Relaxed point defects in Al2O3 (R-3c)

Each is one defect in a periodic cell, named by the atoms that it adds and removes. Nearby atoms may have rearranged, and its site needn't be the most stable one. Unless it was free, the lattice is the bulk crystal's, which may come from another functional.

One O vacancy (Al48O71), relaxed in r2SCAN:
119
Lattice="0 5.4954 -8.6633 -9.5183 -8.2431 12.9949 2.3796 6.8692 8.6633" pbc="T T T"
Al -0.011 5.495 -6.745
O -0.715 4.24 -5.416
Al -0.011 5.495 -4.084
O -1.648 2.861 -3.252
O 0.733 6.975 -3.256
Al 0 2.746 -2.406
Al -2.38 4.122 -1.923
O -0.729 1.484 -1.082
O -3.297 2.748 -1.083
O -0.729 4.01 -1.083
O -0.921 6.868 -1.084
Al -2.38 1.374 -0.243
Al 0.003 5.494 -0.242
Al 0 2.749 0.24
O -6.411 0.124 1.083
O -1.655 0.11 1.083
O -3.836 1.375 1.083
O -1.648 2.634 1.086
O 0.731 4.228 1.085
O -1.455 5.494 1.083
O 0.731 6.756 1.083
O 0.924 9.619 1.084
Al -4.765 0.002 1.922
Al -2.378 4.122 1.925
Al 0.001 8.242 1.924
Al -2.383 1.373 2.405
Al 0.006 5.492 2.408
O -5.486 -1.264 3.25
O -3.299 0 3.249
O -5.486 1.264 3.247
O -0.919 4.119 3.249
O -3.106 5.383 3.249
O -0.726 6.98 3.248
O 1.46 8.244 3.248
O -0.715 1.255 3.25
O -3.105 2.857 3.25
Al -7.134 -1.371 4.104
Al -2.384 -1.374 4.092
Al -4.759 2.745 4.091
Al 0.005 2.748 4.093
Al -2.377 6.869 4.089
Al -4.765 -0.002 4.575
Al -2.378 4.121 4.573
Al 0.002 8.242 4.572
O -6.409 -2.647 5.416
O -8.602 -1.384 5.416
O -3.836 -1.375 5.415
O -6.411 -0.124 5.414
O -1.655 -0.11 5.414
O -4.031 1.484 5.415
O -1.456 2.745 5.414
O -4.029 4.009 5.414
O 0.73 4.008 5.417
O -1.649 5.606 5.414
O 0.924 6.87 5.415
O -1.648 8.132 5.413
Al -4.758 -2.747 6.256
Al -7.134 1.35 6.255
Al -2.383 1.375 6.258
Al 0.001 5.497 6.255
Al -4.763 2.748 6.74
Al -0.002 2.749 6.741
Al -2.381 6.871 6.739
Al -7.176 -1.446 6.787
O -5.485 -4.006 7.578
O -5.485 -1.489 7.583
O -7.867 0.099 7.584
O -3.108 0.111 7.581
O -5.68 1.371 7.582
O -3.11 2.637 7.58
O -5.487 4.239 7.578
O -0.73 4.233 7.581
O -3.301 5.499 7.579
O 1.459 5.496 7.582
O -0.729 6.758 7.579
Al -7.176 -4.05 8.374
Al -4.76 -0.002 8.422
Al -2.384 4.123 8.422
Al -4.758 -2.749 8.905
Al -7.136 1.374 8.905
Al -2.379 1.373 8.906
Al -4.756 5.519 8.906
Al -0.003 5.494 8.903
O -8.603 -4.111 9.745
O -6.41 -2.849 9.744
O -4.028 -1.263 9.748
O -6.216 0.001 9.749
O -4.029 1.264 9.747
O -6.408 2.86 9.747
O -1.65 2.859 9.745
O -3.838 4.128 9.744
O -1.651 5.386 9.746
Al -7.138 -1.372 10.59
Al -4.756 2.752 10.586
Al -7.134 -4.125 11.057
Al -4.758 0.001 11.071
Al -2.379 4.124 11.07
O -8.062 -5.496 11.912
O -7.866 -2.639 11.91
O -5.679 -1.374 11.914
O -7.869 -0.113 11.911
O -5.488 1.486 11.913
O -3.299 2.747 11.91
O -5.486 4.012 11.914
O -0.726 4.012 11.91
Al -7.139 1.371 12.751
Al -7.136 -1.379 13.238
Al -4.758 2.746 13.234
O -6.217 -2.753 14.08
O -6.409 0.112 14.076
O -3.836 1.373 14.076
O -6.406 2.641 14.085
Al -4.757 0 14.919
Al -7.134 1.372 15.4
O -7.865 -2.864 16.246
O -5.488 1.274 16.24
Al -7.134 -1.374 17.084
O -6.409 -0.107 18.408
Al -7.135 -1.373 19.734
